Relaxed structures from a DFT study of an adlayer of OH on Si-terminated HfSi(210) (axes b < c < a)

They can include metastable forms and reference structures, such as a clean host or a free molecule. Learned potentials proposed many of the starting structures, and made any amorphous part.

A slab (HHf24OSi24), relaxed in rev-vdW-DF2 with the first 20 atoms held:
50
Lattice="11.48 0 0 -4.7718 9.3161 0 0 0 22.5" pbc="T T F"
Si 0.788 1.233 6
Si 4.815 4.577 6
Si -1.598 5.891 6
Si 2.429 9.235 6
Hf 9.566 1.217 6.156
Hf 3.223 2.393 6.156
Hf 7.18 5.875 6.156
Hf 0.837 7.051 6.156
Hf 6.514 2.595 6.669
Hf 0.172 3.771 6.669
Hf 4.129 7.253 6.669
Hf -2.214 8.428 6.669
Si 4.923 0.411 6.825
Si 8.95 3.754 6.825
Si 2.537 5.069 6.825
Si 6.564 8.412 6.825
Si 2.329 3.303 8.543
Si 7.395 4.618 8.543
Si -0.057 7.961 8.543
Si 5.009 9.276 8.543
Hf 2.304 9.272 8.736
Hf 0.745 1.11 8.754
Hf 4.693 4.605 8.768
Hf -1.647 5.771 8.759
Hf 4.033 1.339 9.231
Hf 9.182 2.482 9.242
Hf 1.646 6.006 9.236
Si 0.079 3.765 9.344
Hf 6.795 7.141 9.255
Si -2.309 8.416 9.346
Si 6.468 2.516 9.435
Si 4.075 7.186 9.357
Hf 2.249 3.352 11.174
Hf 7.381 4.541 11.194
Hf -0.153 8.004 11.174
Hf 5.014 9.195 11.187
Si -0.134 2.094 11.342
Si 2.567 7.983 11.3
Si 4.964 3.327 11.372
Si -2.53 6.741 11.365
Hf 1.581 0.09 11.613
Hf -0.782 4.76 11.619
Hf 4.363 5.906 11.626
Si 3.932 1.22 12.019
Hf 6.729 1.208 12.008
Si 9.086 2.576 12.024
Si 1.614 5.877 12.057
Si 6.659 7.2 12.071
O 6.757 1.036 13.923
H 6.351 0.778 14.759

A slab (HHf24OSi24), relaxed in rev-vdW-DF2 with the first 20 atoms held:
50
Lattice="11.48 0 0 -4.7718 9.3161 0 0 0 22.5" pbc="T T F"
Si 0.788 1.233 6
Si 4.815 4.577 6
Si -1.598 5.891 6
Si 2.429 9.235 6
Hf 9.566 1.217 6.156
Hf 3.223 2.393 6.156
Hf 7.18 5.875 6.156
Hf 0.837 7.051 6.156
Hf 6.514 2.595 6.669
Hf 0.172 3.771 6.669
Hf 4.129 7.253 6.669
Hf -2.214 8.428 6.669
Si 4.923 0.411 6.825
Si 8.95 3.754 6.825
Si 2.537 5.069 6.825
Si 6.564 8.412 6.825
Si 2.329 3.303 8.543
Si 7.395 4.618 8.543
Si -0.057 7.961 8.543
Si 5.009 9.276 8.543
Hf -1.649 5.771 8.745
Hf 2.304 9.275 8.745
Hf 0.734 1.12 8.778
Hf 4.689 4.612 8.751
Hf 4.029 1.344 9.246
Hf 9.181 2.487 9.237
Hf 1.646 6.005 9.23
Hf 6.806 7.144 9.245
Si 4.075 7.185 9.347
Si 6.45 2.527 9.35
Si 0.075 3.785 9.429
Si -2.302 8.427 9.354
Hf 2.254 3.34 11.192
Hf 7.376 4.52 11.179
Hf -0.124 8.015 11.181
Hf 5.002 9.187 11.179
Si -2.528 6.735 11.306
Si 2.586 7.983 11.34
Si -0.136 2.085 11.376
Si 4.958 3.325 11.364
Hf 1.599 0.091 11.63
Hf 6.732 1.232 11.609
Hf 4.376 5.905 11.614
Si 9.024 2.48 12.015
Hf -0.827 4.754 12.015
Si 1.66 5.876 12.022
Si 3.993 1.202 12.066
Si 6.678 7.193 12.06
O -0.941 4.851 13.933
H -1.396 4.666 14.762

A slab (HHf24OSi24), relaxed in rev-vdW-DF2 with the first 20 atoms held:
50
Lattice="11.48 0 0 -4.7718 9.3161 0 0 0 22.5" pbc="T T F"
Si 0.788 1.233 6
Si 4.815 4.577 6
Si -1.598 5.891 6
Si 2.429 9.235 6
Hf 9.566 1.217 6.156
Hf 3.223 2.393 6.156
Hf 7.18 5.875 6.156
Hf 0.837 7.051 6.156
Hf 6.514 2.595 6.669
Hf 0.172 3.771 6.669
Hf 4.129 7.253 6.669
Hf -2.214 8.428 6.669
Si 4.923 0.411 6.825
Si 8.95 3.754 6.825
Si 2.537 5.069 6.825
Si 6.564 8.412 6.825
Si 2.329 3.303 8.543
Si 7.395 4.618 8.543
Si -0.057 7.961 8.543
Si 5.009 9.276 8.543
Hf 2.303 9.273 8.736
Hf 0.744 1.11 8.754
Hf 4.692 4.606 8.768
Hf -1.647 5.771 8.759
Hf 4.029 1.339 9.227
Hf 9.18 2.482 9.245
Hf 1.646 6.006 9.236
Si 0.078 3.766 9.344
Hf 6.795 7.141 9.255
Si -2.31 8.415 9.346
Si 6.467 2.516 9.434
Si 4.074 7.188 9.357
Hf 2.249 3.353 11.173
Hf 7.379 4.543 11.194
Hf -0.154 8.005 11.174
Hf 5.014 9.197 11.185
Si -0.133 2.095 11.342
Si 2.566 7.985 11.301
Si 4.963 3.327 11.373
Si -2.53 6.742 11.365
Hf 1.582 0.091 11.613
Hf -0.781 4.762 11.619
Hf 4.364 5.908 11.625
Si 3.934 1.222 12.016
Hf 6.736 1.212 12.011
Si 9.089 2.582 12.025
Si 1.615 5.878 12.057
Si 6.659 7.202 12.072
O 6.806 1.048 13.919
H 7.117 1.06 14.83

A slab (HHf24OSi24), relaxed in rev-vdW-DF2 with the first 20 atoms held:
50
Lattice="11.48 0 0 -4.7718 9.3161 0 0 0 22.5" pbc="T T F"
Si 0.788 1.233 6
Si 4.815 4.577 6
Si -1.598 5.891 6
Si 2.429 9.235 6
Hf 9.566 1.217 6.156
Hf 3.223 2.393 6.156
Hf 7.18 5.875 6.156
Hf 0.837 7.051 6.156
Hf 6.514 2.595 6.669
Hf 0.172 3.771 6.669
Hf 4.129 7.253 6.669
Hf -2.214 8.428 6.669
Si 4.923 0.411 6.825
Si 8.95 3.754 6.825
Si 2.537 5.069 6.825
Si 6.564 8.412 6.825
Si 2.329 3.303 8.543
Si 7.395 4.618 8.543
Si -0.057 7.961 8.543
Si 5.009 9.276 8.543
Hf 4.693 4.638 8.749
Hf 0.731 1.122 8.756
Hf -1.663 5.776 8.777
Hf 2.302 9.259 8.754
Hf 4.027 1.324 9.211
Hf 1.646 5.993 9.246
Si 6.458 2.519 9.322
Hf 9.176 2.489 9.253
Si 0.065 3.77 9.348
Hf 6.784 7.144 9.251
Si -2.314 8.422 9.343
Si 4.07 7.19 9.403
Si 4.883 3.2 11.116
Hf 2.215 3.34 11.176
Hf -0.146 7.986 11.182
Hf 4.939 9.244 11.177
Hf 7.276 4.558 11.313
Si -0.173 2.105 11.361
Si -2.55 6.759 11.399
Si 2.565 7.978 11.386
Hf 1.611 0.149 11.601
Hf 6.734 1.244 11.598
Hf -0.795 4.764 11.628
Hf 4.43 5.85 11.742
Si 6.686 7.418 11.964
Si 4.012 1.177 12.068
Si 9.001 2.591 12.069
Si 1.623 5.85 12.068
O 5.877 4.947 13.064
H 5.596 4.112 13.488

A slab (H4Hf24O4Si24), relaxed in rev-vdW-DF2 with the first 20 atoms held:
56
Lattice="11.48 0 0 -4.7718 9.3161 0 0 0 22.5" pbc="T T F"
Si 0.788 1.233 6
Si 4.815 4.577 6
Si -1.598 5.891 6
Si 2.429 9.235 6
Hf 9.566 1.217 6.156
Hf 3.223 2.393 6.156
Hf 7.18 5.875 6.156
Hf 0.837 7.051 6.156
Hf 6.514 2.595 6.669
Hf 0.172 3.771 6.669
Hf 4.129 7.253 6.669
Hf -2.214 8.428 6.669
Si 4.923 0.411 6.825
Si 8.95 3.754 6.825
Si 2.537 5.069 6.825
Si 6.564 8.412 6.825
Si 2.329 3.303 8.543
Si 7.395 4.618 8.543
Si -0.057 7.961 8.543
Si 5.009 9.276 8.543
Hf 0.737 1.138 8.745
Hf 4.704 4.605 8.736
Hf -1.648 5.796 8.745
Hf 2.318 9.263 8.736
Hf 4.043 1.366 9.219
Hf 9.206 2.483 9.228
Hf 1.657 6.024 9.219
Hf 6.82 7.141 9.228
Si 6.489 2.513 9.417
Si 0.081 3.808 9.416
Si 4.103 7.171 9.417
Si -2.305 8.467 9.416
Hf 2.276 3.402 11.177
Hf 7.435 4.537 11.177
Hf -0.11 8.06 11.176
Hf 5.049 9.195 11.177
Si -0.106 2.116 11.3
Si 4.999 3.347 11.293
Si -2.492 6.774 11.298
Si 2.613 8.005 11.294
Hf 1.562 0.109 12.006
Hf 6.736 1.217 12
Si 3.973 1.294 11.972
Si 9.103 2.486 11.977
Hf -0.824 4.767 12.005
Hf 4.35 5.875 12
Si 1.587 5.952 11.972
Si 6.716 7.144 11.977
O 1.452 0.19 13.933
O 6.729 1.073 13.928
O -0.937 4.854 13.933
O 4.343 5.729 13.928
H 6.156 0.847 14.672
H -1.454 4.533 14.682
H 3.771 5.503 14.672
H -3.834 9.181 14.683

A slab (H4Hf24O4Si24), relaxed in rev-vdW-DF2 with the first 20 atoms held:
56
Lattice="11.48 0 0 -4.7718 9.3161 0 0 0 22.5" pbc="T T F"
Si 0.788 1.233 6
Si 4.815 4.577 6
Si -1.598 5.891 6
Si 2.429 9.235 6
Hf 9.566 1.217 6.156
Hf 3.223 2.393 6.156
Hf 7.18 5.875 6.156
Hf 0.837 7.051 6.156
Hf 6.514 2.595 6.669
Hf 0.172 3.771 6.669
Hf 4.129 7.253 6.669
Hf -2.214 8.428 6.669
Si 4.923 0.411 6.825
Si 8.95 3.754 6.825
Si 2.537 5.069 6.825
Si 6.564 8.412 6.825
Si 2.329 3.303 8.543
Si 7.395 4.618 8.543
Si -0.057 7.961 8.543
Si 5.009 9.276 8.543
Hf 0.737 1.138 8.745
Hf 4.704 4.605 8.736
Hf -1.649 5.796 8.745
Hf 2.318 9.263 8.736
Hf 4.043 1.365 9.219
Hf 9.205 2.483 9.227
Hf 1.657 6.023 9.219
Hf 6.819 7.141 9.227
Si 6.488 2.513 9.416
Si 0.08 3.808 9.416
Si 4.102 7.171 9.416
Si -2.306 8.466 9.416
Hf 2.275 3.401 11.176
Hf 7.434 4.537 11.176
Hf -0.111 8.059 11.176
Hf 5.048 9.195 11.177
Si -0.107 2.116 11.3
Si 4.998 3.346 11.294
Si -2.493 6.774 11.3
Si 2.612 8.004 11.294
Hf 1.56 0.108 12.007
Hf 6.735 1.216 12
Si 3.972 1.293 11.972
Si 9.101 2.486 11.977
Hf -0.826 4.767 12.006
Hf 4.349 5.874 12.001
Si 1.586 5.951 11.973
Si 6.715 7.144 11.977
O 1.443 0.194 13.934
O 6.729 1.064 13.928
O -0.944 4.854 13.933
O 4.342 5.723 13.928
H 6.155 0.826 14.668
H -1.47 4.531 14.676
H 3.768 5.486 14.668
H -3.854 9.187 14.677

A slab (H4Hf24O4Si24), relaxed in rev-vdW-DF2 with the first 20 atoms held:
56
Lattice="11.48 0 0 -4.7718 9.3161 0 0 0 22.5" pbc="T T F"
Si 0.788 1.233 6
Si 4.815 4.577 6
Si -1.598 5.891 6
Si 2.429 9.235 6
Hf 9.566 1.217 6.156
Hf 3.223 2.393 6.156
Hf 7.18 5.875 6.156
Hf 0.837 7.051 6.156
Hf 6.514 2.595 6.669
Hf 0.172 3.771 6.669
Hf 4.129 7.253 6.669
Hf -2.214 8.428 6.669
Si 4.923 0.411 6.825
Si 8.95 3.754 6.825
Si 2.537 5.069 6.825
Si 6.564 8.412 6.825
Si 2.329 3.303 8.543
Si 7.395 4.618 8.543
Si -0.057 7.961 8.543
Si 5.009 9.276 8.543
Hf 0.741 1.136 8.744
Hf 4.704 4.61 8.735
Hf -1.645 5.794 8.744
Hf 2.318 9.268 8.735
Hf 4.035 1.365 9.219
Hf 9.201 2.477 9.227
Hf 1.649 6.023 9.219
Hf 6.815 7.136 9.227
Si 6.485 2.518 9.415
Si 0.082 3.803 9.414
Si 4.099 7.175 9.415
Si -2.304 8.461 9.414
Hf 2.284 3.404 11.174
Hf 7.44 4.544 11.174
Hf -0.102 8.062 11.174
Hf 5.054 9.202 11.175
Si -0.096 2.117 11.302
Si 5.006 3.355 11.297
Si -2.481 6.775 11.303
Si 2.619 8.013 11.297
Hf 1.589 0.122 12.006
Hf 6.762 1.233 12
Si 3.998 1.297 11.973
Si 9.119 2.506 11.977
Hf -0.797 4.78 12.007
Hf 4.377 5.891 12.002
Si 1.612 5.955 11.973
Si 6.734 7.164 11.977
O 1.531 0.249 13.932
O 6.822 1.102 13.928
O -0.858 4.908 13.935
O 4.438 5.758 13.93
H 1.95 0.664 14.696
H 7.413 1.209 14.684
H -0.437 5.338 14.689
H 5.034 5.877 14.681

A slab (H4Hf24O4Si24), relaxed in rev-vdW-DF2 with the first 20 atoms held:
56
Lattice="11.48 0 0 -4.7718 9.3161 0 0 0 22.5" pbc="T T F"
Si 0.788 1.233 6
Si 4.815 4.577 6
Si -1.598 5.891 6
Si 2.429 9.235 6
Hf 9.566 1.217 6.156
Hf 3.223 2.393 6.156
Hf 7.18 5.875 6.156
Hf 0.837 7.051 6.156
Hf 6.514 2.595 6.669
Hf 0.172 3.771 6.669
Hf 4.129 7.253 6.669
Hf -2.214 8.428 6.669
Si 4.923 0.411 6.825
Si 8.95 3.754 6.825
Si 2.537 5.069 6.825
Si 6.564 8.412 6.825
Si 2.329 3.303 8.543
Si 7.395 4.618 8.543
Si -0.057 7.961 8.543
Si 5.009 9.276 8.543
Hf 0.741 1.136 8.743
Hf 4.704 4.61 8.735
Hf -1.645 5.794 8.743
Hf 2.318 9.268 8.735
Hf 4.035 1.364 9.219
Hf 9.201 2.478 9.227
Hf 1.649 6.023 9.219
Hf 6.815 7.136 9.227
Si 6.484 2.518 9.414
Si 0.082 3.803 9.414
Si 4.099 7.176 9.414
Si -2.304 8.461 9.414
Hf 2.283 3.403 11.174
Hf 7.44 4.544 11.174
Hf -0.103 8.061 11.174
Hf 5.054 9.202 11.174
Si -0.097 2.118 11.302
Si 5.005 3.354 11.297
Si -2.483 6.776 11.302
Si 2.619 8.012 11.297
Hf 1.587 0.122 12.005
Hf 6.761 1.232 12
Si 3.997 1.296 11.973
Si 9.118 2.506 11.978
Hf -0.799 4.78 12.005
Hf 4.375 5.89 12.001
Si 1.611 5.954 11.973
Si 6.732 7.164 11.977
O 1.522 0.252 13.932
O 6.824 1.097 13.928
O -0.864 4.912 13.932
O 4.439 5.756 13.928
H 1.944 0.685 14.684
H 7.414 1.205 14.684
H -0.447 5.342 14.689
H 5.029 5.866 14.684

A slab (H6Hf24O6Si24), relaxed in rev-vdW-DF2 with the first 20 atoms held:
60
Lattice="11.48 0 0 -4.7718 9.3161 0 0 0 22.5" pbc="T T F"
Si 0.788 1.233 6
Si 4.815 4.577 6
Si -1.598 5.891 6
Si 2.429 9.235 6
Hf 9.566 1.217 6.156
Hf 3.223 2.393 6.156
Hf 7.18 5.875 6.156
Hf 0.837 7.051 6.156
Hf 6.514 2.595 6.669
Hf 0.172 3.771 6.669
Hf 4.129 7.253 6.669
Hf -2.214 8.428 6.669
Si 4.923 0.411 6.825
Si 8.95 3.754 6.825
Si 2.537 5.069 6.825
Si 6.564 8.412 6.825
Si 2.329 3.303 8.543
Si 7.395 4.618 8.543
Si -0.057 7.961 8.543
Si 5.009 9.276 8.543
Hf 0.755 1.115 8.731
Hf -1.639 5.781 8.726
Hf 2.312 9.296 8.676
Hf 4.692 4.608 8.763
Hf 4.041 1.346 9.211
Hf 9.189 2.486 9.216
Hf 1.647 6.021 9.181
Hf 6.825 7.135 9.258
Si 6.476 2.514 9.4
Si 0.077 3.799 9.406
Si 4.117 7.151 9.433
Si -2.306 8.45 9.388
Si 2.496 8.017 11.044
Hf -0.143 8.042 11.138
Si -0.167 2.064 11.19
Hf 7.46 4.502 11.174
Si -2.429 6.712 11.248
Si 5.023 3.325 11.272
Hf 5.016 9.151 11.314
Hf 2.24 3.376 11.494
Hf 1.577 0.082 11.922
Si 4.051 1.21 11.935
Hf 6.74 1.166 11.943
Si 9.079 2.477 11.976
Hf -0.777 4.732 11.984
Si 1.592 6.072 11.957
Si 6.908 7.064 12.035
Hf 4.366 6.015 12.113
O 4.517 8.035 13.07
O 2.127 3.246 13.467
H 3.72 8.374 13.542
O 6.985 0.591 13.816
O 4.185 5.164 13.841
O 1.427 0.477 13.853
H 1.91 2.394 13.91
O -0.742 4.761 13.902
H 3.549 4.455 14.081
H 0.779 0.16 14.501
H 6.327 0.299 14.465
H -0.199 4.764 14.701

A slab (H6Hf24O6Si24), relaxed in rev-vdW-DF2 with the first 20 atoms held:
60
Lattice="11.48 0 0 -4.7718 9.3161 0 0 0 22.5" pbc="T T F"
Si 0.788 1.233 6
Si 4.815 4.577 6
Si -1.598 5.891 6
Si 2.429 9.235 6
Hf 9.566 1.217 6.156
Hf 3.223 2.393 6.156
Hf 7.18 5.875 6.156
Hf 0.837 7.051 6.156
Hf 6.514 2.595 6.669
Hf 0.172 3.771 6.669
Hf 4.129 7.253 6.669
Hf -2.214 8.428 6.669
Si 4.923 0.411 6.825
Si 8.95 3.754 6.825
Si 2.537 5.069 6.825
Si 6.564 8.412 6.825
Si 2.329 3.303 8.543
Si 7.395 4.618 8.543
Si -0.057 7.961 8.543
Si 5.009 9.276 8.543
Hf 0.73 1.137 8.748
Hf 4.696 4.612 8.728
Hf -1.635 5.779 8.714
Hf 2.302 9.275 8.734
Hf 4.047 1.381 9.206
Hf 9.207 2.477 9.22
Hf 1.652 6.004 9.206
Hf 6.792 7.127 9.235
Si 6.487 2.519 9.396
Si 0.071 3.8 9.4
Si 4.077 7.175 9.367
Si -2.318 8.477 9.412
Hf 2.257 3.385 11.144
Si -2.5 6.769 11.148
Si 4.99 3.351 11.235
Hf 7.407 4.535 11.224
Si 2.597 7.964 11.215
Hf 5.003 9.193 11.192
Si -0.125 2.104 11.303
Hf -0.139 8.056 11.55
Hf 6.725 1.208 11.932
Hf -0.84 4.766 11.93
Si 1.634 5.871 11.936
Hf 4.304 5.885 11.863
Hf 1.607 0.138 11.97
Si 3.951 1.411 11.96
Si 9.073 2.511 11.993
Si 6.702 7.299 11.952
O 6.807 5.802 12.953
O -0.309 7.948 13.522
H 6.082 5.677 13.656
O 6.609 0.747 13.812
O 1.697 0.004 13.904
O -0.963 5.145 13.865
O 4.487 5.689 13.854
H -0.455 7.069 13.94
H 5.988 0.117 14.225
H -1.617 4.85 14.517
H -2.302 9.106 14.452
H 3.876 5.484 14.575

A slab (H6Hf24O6Si24), relaxed in rev-vdW-DF2 with the first 20 atoms held:
60
Lattice="11.48 0 0 -4.7718 9.3161 0 0 0 22.5" pbc="T T F"
Si 0.788 1.233 6
Si 4.815 4.577 6
Si -1.598 5.891 6
Si 2.429 9.235 6
Hf 9.566 1.217 6.156
Hf 3.223 2.393 6.156
Hf 7.18 5.875 6.156
Hf 0.837 7.051 6.156
Hf 6.514 2.595 6.669
Hf 0.172 3.771 6.669
Hf 4.129 7.253 6.669
Hf -2.214 8.428 6.669
Si 4.923 0.411 6.825
Si 8.95 3.754 6.825
Si 2.537 5.069 6.825
Si 6.564 8.412 6.825
Si 2.329 3.303 8.543
Si 7.395 4.618 8.543
Si -0.057 7.961 8.543
Si 5.009 9.276 8.543
Hf 0.73 1.135 8.728
Hf 4.698 4.618 8.708
Hf -1.643 5.781 8.735
Hf 2.306 9.261 8.745
Hf 4.056 1.379 9.199
Hf 9.22 2.477 9.215
Hf 1.656 6.002 9.216
Hf 6.804 7.152 9.201
Si 6.499 2.503 9.407
Si 0.071 3.801 9.396
Si 4.093 7.16 9.391
Si -2.316 8.486 9.409
Hf 2.252 3.372 11.144
Si 4.958 3.343 11.183
Si -2.577 6.769 11.16
Si 2.604 7.961 11.241
Hf 5.015 9.189 11.153
Si -0.097 2.083 11.274
Hf 7.394 4.506 11.548
Hf -0.156 8.03 11.537
Hf 6.724 1.197 11.941
Si 3.946 1.387 11.947
Hf -0.848 4.745 11.91
Si 6.663 7.245 11.906
Hf 1.57 0.107 12.003
Si 9.159 2.405 11.982
Si 1.642 5.845 11.95
Hf 4.338 5.866 11.95
O 7.234 4.497 13.501
O -0.369 7.859 13.474
O 6.606 0.782 13.826
O -1.227 5.119 13.805
O 1.532 0.221 13.912
O 4.575 5.576 13.883
H -0.653 7.037 13.933
H 6.443 4.825 13.982
H -2.096 4.927 14.21
H 6.011 0.192 14.32
H 3.956 5.309 14.578
H 1.872 0.403 14.795

A slab (H6Hf24O6Si24), relaxed in rev-vdW-DF2 with the first 20 atoms held:
60
Lattice="11.48 0 0 -4.7718 9.3161 0 0 0 22.5" pbc="T T F"
Si 0.788 1.233 6
Si 4.815 4.577 6
Si -1.598 5.891 6
Si 2.429 9.235 6
Hf 9.566 1.217 6.156
Hf 3.223 2.393 6.156
Hf 7.18 5.875 6.156
Hf 0.837 7.051 6.156
Hf 6.514 2.595 6.669
Hf 0.172 3.771 6.669
Hf 4.129 7.253 6.669
Hf -2.214 8.428 6.669
Si 4.923 0.411 6.825
Si 8.95 3.754 6.825
Si 2.537 5.069 6.825
Si 6.564 8.412 6.825
Si 2.329 3.303 8.543
Si 7.395 4.618 8.543
Si -0.057 7.961 8.543
Si 5.009 9.276 8.543
Hf 0.736 1.13 8.738
Hf 4.692 4.617 8.711
Hf -1.639 5.786 8.726
Hf 2.308 9.276 8.752
Hf 4.04 1.379 9.203
Hf 9.179 2.464 9.249
Hf 1.66 6.004 9.207
Hf 6.827 7.146 9.209
Si 6.464 2.528 9.372
Si 0.061 3.801 9.414
Si 4.106 7.176 9.396
Si -2.298 8.474 9.413
Hf 2.273 3.408 11.145
Hf 7.389 4.529 11.188
Si -2.553 6.75 11.204
Si 2.605 7.941 11.214
Hf 5.031 9.195 11.221
Si -0.071 2.128 11.282
Si 4.976 3.387 11.253
Hf -0.145 8.051 11.534
Hf 6.694 1.235 11.827
Hf 1.583 0.11 11.926
Si 1.643 5.886 11.938
Si 3.954 1.415 11.95
Si 9.09 2.645 12.003
Hf -0.806 4.808 11.986
Hf 4.354 5.89 12.007
Si 6.699 7.174 11.959
O 9.062 1.076 12.924
O -0.33 8.034 13.529
H 8.359 0.879 13.633
O 6.726 0.789 13.783
O -0.933 5.226 13.871
O 4.375 5.745 13.929
H -1.112 8.478 13.927
O -3 9.293 13.889
H 6.097 0.176 14.211
H -0.641 6.097 14.214
H -3.566 8.849 14.539
H 3.884 5.444 14.704

A slab (H8Hf24O8Si24), relaxed in rev-vdW-DF2 with the first 20 atoms held:
64
Lattice="11.48 0 0 -4.7718 9.3161 0 0 0 22.5" pbc="T T F"
Si 0.788 1.233 6
Si 4.815 4.577 6
Si -1.598 5.891 6
Si 2.429 9.235 6
Hf 9.566 1.217 6.156
Hf 3.223 2.393 6.156
Hf 7.18 5.875 6.156
Hf 0.837 7.051 6.156
Hf 6.514 2.595 6.669
Hf 0.172 3.771 6.669
Hf 4.129 7.253 6.669
Hf -2.214 8.428 6.669
Si 4.923 0.411 6.825
Si 8.95 3.754 6.825
Si 2.537 5.069 6.825
Si 6.564 8.412 6.825
Si 2.329 3.303 8.543
Si 7.395 4.618 8.543
Si -0.057 7.961 8.543
Si 5.009 9.276 8.543
Hf 7.076 0.008 8.686
Hf 0.786 1.085 8.684
Hf 4.693 4.667 8.687
Hf -1.602 5.746 8.682
Hf 4.027 1.348 9.22
Hf 9.188 2.476 9.22
Hf 1.64 6.009 9.216
Hf 6.805 7.134 9.226
Si 6.476 2.523 9.416
Si 0.082 3.788 9.409
Si 4.092 7.179 9.411
Si -2.3 8.446 9.415
Si -0.101 1.947 11.025
Si 4.861 3.436 11.018
Si -2.488 6.599 11.035
Si 2.483 8.093 11.017
Hf 2.195 3.433 11.317
Hf 7.428 4.455 11.313
Hf -0.178 8.085 11.3
Hf 5.036 9.113 11.302
Hf 1.708 0.062 12.047
Hf 6.782 1.354 12.034
Si 4.058 1.524 12.03
Si 9.342 2.415 12.016
Hf -0.682 4.728 12.018
Hf 4.399 6.011 12.035
Si 1.684 6.174 12.014
Si 6.951 7.085 12.019
O 6.897 3.335 13.034
O 4.517 8.007 13.039
O -1.368 8.32 13.048
O 1.001 3.659 13.074
H 0.835 2.773 13.494
H 6.098 3.718 13.486
H -1.535 7.442 13.486
H 3.705 8.38 13.477
O 7.036 0.331 13.742
O 4.652 4.992 13.742
O 1.032 0.854 13.76
O -1.26 5.544 13.756
H 0.309 0.488 14.295
H 3.939 4.591 14.266
H 1.545 9.267 14.272
H -0.931 5.291 14.634

A slab (H8Hf24O8Si24), relaxed in rev-vdW-DF2 with the first 20 atoms held:
64
Lattice="11.48 0 0 -4.7718 9.3161 0 0 0 22.5" pbc="T T F"
Si 0.788 1.233 6
Si 4.815 4.577 6
Si -1.598 5.891 6
Si 2.429 9.235 6
Hf 9.566 1.217 6.156
Hf 3.223 2.393 6.156
Hf 7.18 5.875 6.156
Hf 0.837 7.051 6.156
Hf 6.514 2.595 6.669
Hf 0.172 3.771 6.669
Hf 4.129 7.253 6.669
Hf -2.214 8.428 6.669
Si 4.923 0.411 6.825
Si 8.95 3.754 6.825
Si 2.537 5.069 6.825
Si 6.564 8.412 6.825
Si 2.329 3.303 8.543
Si 7.395 4.618 8.543
Si -0.057 7.961 8.543
Si 5.009 9.276 8.543
Hf 7.078 0.008 8.687
Hf 0.784 1.087 8.685
Hf 4.692 4.666 8.687
Hf -1.601 5.745 8.685
Hf 4.025 1.351 9.221
Hf 9.188 2.478 9.223
Hf 1.64 6.009 9.221
Hf 6.802 7.136 9.223
Si 6.476 2.522 9.414
Si 0.085 3.789 9.413
Si 4.09 7.18 9.414
Si -2.301 8.447 9.413
Si -0.102 1.948 11.027
Si 4.869 3.438 11.021
Si -2.487 6.605 11.028
Si 2.483 8.097 11.021
Hf 2.21 3.431 11.299
Hf 7.426 4.456 11.303
Hf -0.176 8.089 11.299
Hf 5.04 9.114 11.303
Hf 1.712 0.065 12.043
Hf 6.788 1.354 12.036
Si 4.066 1.524 12.03
Si 9.343 2.424 12.021
Hf -0.673 4.723 12.044
Hf 4.402 6.012 12.035
Si 1.68 6.182 12.03
Si 6.957 7.082 12.021
O 6.907 3.351 13.04
O 1.019 3.659 13.045
O 4.522 8.009 13.04
O -1.367 8.319 13.045
H 0.853 2.782 13.484
H 6.098 3.728 13.481
H -1.535 7.443 13.486
H 3.713 8.384 13.482
O 7.047 0.342 13.746
O 4.661 4.999 13.745
O 1.045 0.869 13.754
O -1.337 5.524 13.756
H 0.327 0.513 14.302
H 3.949 4.62 14.286
H -2.049 5.162 14.309
H 1.563 9.28 14.287

A slab (H8Hf24O8Si24), relaxed in rev-vdW-DF2 with the first 20 atoms held:
64
Lattice="11.48 0 0 -4.7718 9.3161 0 0 0 22.5" pbc="T T F"
Si 0.788 1.233 6
Si 4.815 4.577 6
Si -1.598 5.891 6
Si 2.429 9.235 6
Hf 9.566 1.217 6.156
Hf 3.223 2.393 6.156
Hf 7.18 5.875 6.156
Hf 0.837 7.051 6.156
Hf 6.514 2.595 6.669
Hf 0.172 3.771 6.669
Hf 4.129 7.253 6.669
Hf -2.214 8.428 6.669
Si 4.923 0.411 6.825
Si 8.95 3.754 6.825
Si 2.537 5.069 6.825
Si 6.564 8.412 6.825
Si 2.329 3.303 8.543
Si 7.395 4.618 8.543
Si -0.057 7.961 8.543
Si 5.009 9.276 8.543
Hf 7.077 0.008 8.683
Hf 0.785 1.084 8.684
Hf 4.692 4.67 8.686
Hf -1.601 5.747 8.682
Hf 4.025 1.349 9.216
Hf 9.189 2.477 9.214
Hf 1.641 6.015 9.218
Hf 6.805 7.135 9.226
Si 6.474 2.522 9.412
Si 0.083 3.79 9.406
Si 4.093 7.181 9.413
Si -2.299 8.445 9.417
Si -0.103 1.95 11.021
Si 4.861 3.437 11.017
Si -2.494 6.592 11.033
Si 2.479 8.097 11.025
Hf 2.192 3.432 11.316
Hf 7.422 4.44 11.331
Hf -0.175 8.09 11.31
Hf 5.032 9.114 11.303
Hf 1.705 0.057 12.047
Hf 6.784 1.344 12.006
Si 4.05 1.526 12.021
Si 9.34 2.423 11.998
Hf -0.683 4.731 12.013
Hf 4.396 6.008 12.038
Si 1.685 6.168 12.009
Si 6.946 7.079 12.02
O 4.516 8.006 13.04
O -1.39 8.316 13.038
O 6.887 3.318 13.062
O 0.998 3.657 13.073
H 0.827 2.773 13.494
H 6.082 3.707 13.497
H -1.543 7.438 13.483
H 3.704 8.385 13.475
O 4.638 4.99 13.747
O 7.112 0.399 13.75
O 1.018 0.854 13.755
O -1.242 5.55 13.76
H 0.304 0.476 14.293
H 3.918 4.595 14.265
H 7.225 0.885 14.585
H -0.756 5.398 14.589
